Relaxed structures: P63/mmc Mo2GaC(0001) on Im-3m Mo(110)

5 cells of Mo2GaC(0001) on 6 of Mo(110), with [1-100] along [1-1-1]; the film is strained by +3.4% and +1.3% in the plane and −3.1% along its normal. The learned potential PET-MAD placed the film on the substrate, for up to three pairs of terminations. DFT then relaxed up to 6 Å on each side of the interface, with the rest of the substrate held and the rest of the film rigid, and the same atoms of each slab alone.

The interface (10 C, 10 Ga and 56 Mo atoms), relaxed in r2SCAN+rVV10:
76
Lattice="5.4539 0 0 -2.727 7.713 0 0 0 38.4" pbc="T T F"
Mo 0.908 1.288 7.2
Mo 3.635 1.288 7.2
Mo -0.001 3.859 7.2
Mo 2.726 3.859 7.2
Mo -0.91 6.43 7.2
Mo 1.817 6.43 7.2
Mo 0 0 9.321
Mo 2.727 0 9.321
Mo -0.909 2.571 9.321
Mo 1.818 2.571 9.321
Mo -1.818 5.142 9.321
Mo 0.909 5.142 9.321
Mo 0.909 1.286 11.546
Mo 3.636 1.286 11.546
Mo 0 3.857 11.546
Mo 2.727 3.857 11.546
Mo -0.909 6.428 11.546
Mo 1.818 6.428 11.546
Mo 2.728 0.004 13.77
Mo 5.453 0 13.769
Mo -0.906 2.574 13.762
Mo 1.818 2.574 13.764
Mo -1.811 5.141 13.771
Mo 0.914 5.143 13.767
Mo 0.902 1.3 15.978
Mo 3.631 1.301 15.982
Mo 0.019 3.854 15.985
Mo 2.737 3.858 15.979
Mo -0.896 6.426 15.98
Mo 1.818 6.428 15.984
Mo 2.697 0.061 18.189
Mo -0.893 2.575 18.192
Mo 1.78 2.578 18.212
Mo -1.746 5.118 18.195
Mo 0.985 5.176 18.219
Mo 2.67 7.661 18.202
Mo 0.415 0.963 20.526
Mo 0.301 3.949 20.503
Mo 3.077 2.409 20.578
Mo 2.974 5.525 20.607
Mo 0.387 6.981 20.585
C 2.178 0.872 21.686
C -0.556 2.426 21.724
C 2.136 3.948 21.685
C -0.61 5.497 21.686
C 2.17 7.096 21.709
Mo 3.988 0.882 22.826
Mo 3.956 3.968 22.835
Mo -1.468 7.065 22.824
Mo 1.237 2.448 22.861
Mo 1.214 5.492 22.87
Ga 0.328 0.883 24.887
Ga 3.055 2.426 24.887
Ga 0.328 3.968 24.887
Ga 3.055 5.511 24.887
Ga 0.328 7.054 24.887
Mo 3.973 0.884 26.913
Mo 1.246 2.427 26.913
Mo 3.973 3.969 26.913
Mo 1.246 5.512 26.913
Mo -1.481 7.055 26.913
C 2.158 0.884 28.053
C -0.569 2.426 28.053
C 2.158 3.969 28.053
C -0.569 5.511 28.053
C 2.158 7.054 28.053
Mo 0.345 0.884 29.181
Mo 3.072 2.427 29.181
Mo 0.345 3.969 29.181
Mo 3.072 5.512 29.181
Mo 0.345 7.055 29.181
Ga 3.996 0.888 31.234
Ga 1.269 2.43 31.234
Ga 3.996 3.973 31.234
Ga 1.269 5.515 31.234
Ga -1.458 7.058 31.234

The strained slab of P63/mmc Mo2GaC(0001) alone (10 C, 10 Ga and 20 Mo atoms), relaxed in r2SCAN+rVV10:
40
Lattice="5.4539 0 0 -2.727 7.713 0 0 0 24" pbc="T T F"
Mo 0.36 0.888 6.691
Mo 3.087 2.43 6.691
Mo 0.36 3.973 6.691
Mo 3.087 5.516 6.691
Mo 0.36 7.058 6.691
C 2.172 0.886 7.747
C -0.555 2.429 7.747
C 2.172 3.971 7.747
C -0.555 5.514 7.747
C 2.172 7.056 7.747
Mo 3.99 0.889 8.913
Mo 1.263 2.432 8.913
Mo 3.99 3.975 8.913
Mo 1.263 5.517 8.913
Mo -1.464 7.06 8.913
Ga 0.344 0.888 10.946
Ga 3.071 2.43 10.946
Ga 0.344 3.973 10.946
Ga 3.071 5.516 10.946
Ga 0.344 7.058 10.946
Mo 3.989 0.889 12.972
Mo 1.262 2.431 12.972
Mo 3.989 3.974 12.972
Mo 1.262 5.517 12.972
Mo -1.465 7.059 12.972
C 2.173 0.888 14.112
C -0.554 2.431 14.112
C 2.173 3.974 14.112
C -0.554 5.516 14.112
C 2.173 7.059 14.112
Mo 0.361 0.889 15.24
Mo 3.088 2.432 15.24
Mo 0.361 3.974 15.24
Mo 3.088 5.517 15.24
Mo 0.361 7.059 15.24
Ga 4.012 0.892 17.293
Ga 1.285 2.435 17.293
Ga 4.012 3.978 17.293
Ga 1.285 5.52 17.293
Ga -1.442 7.063 17.293
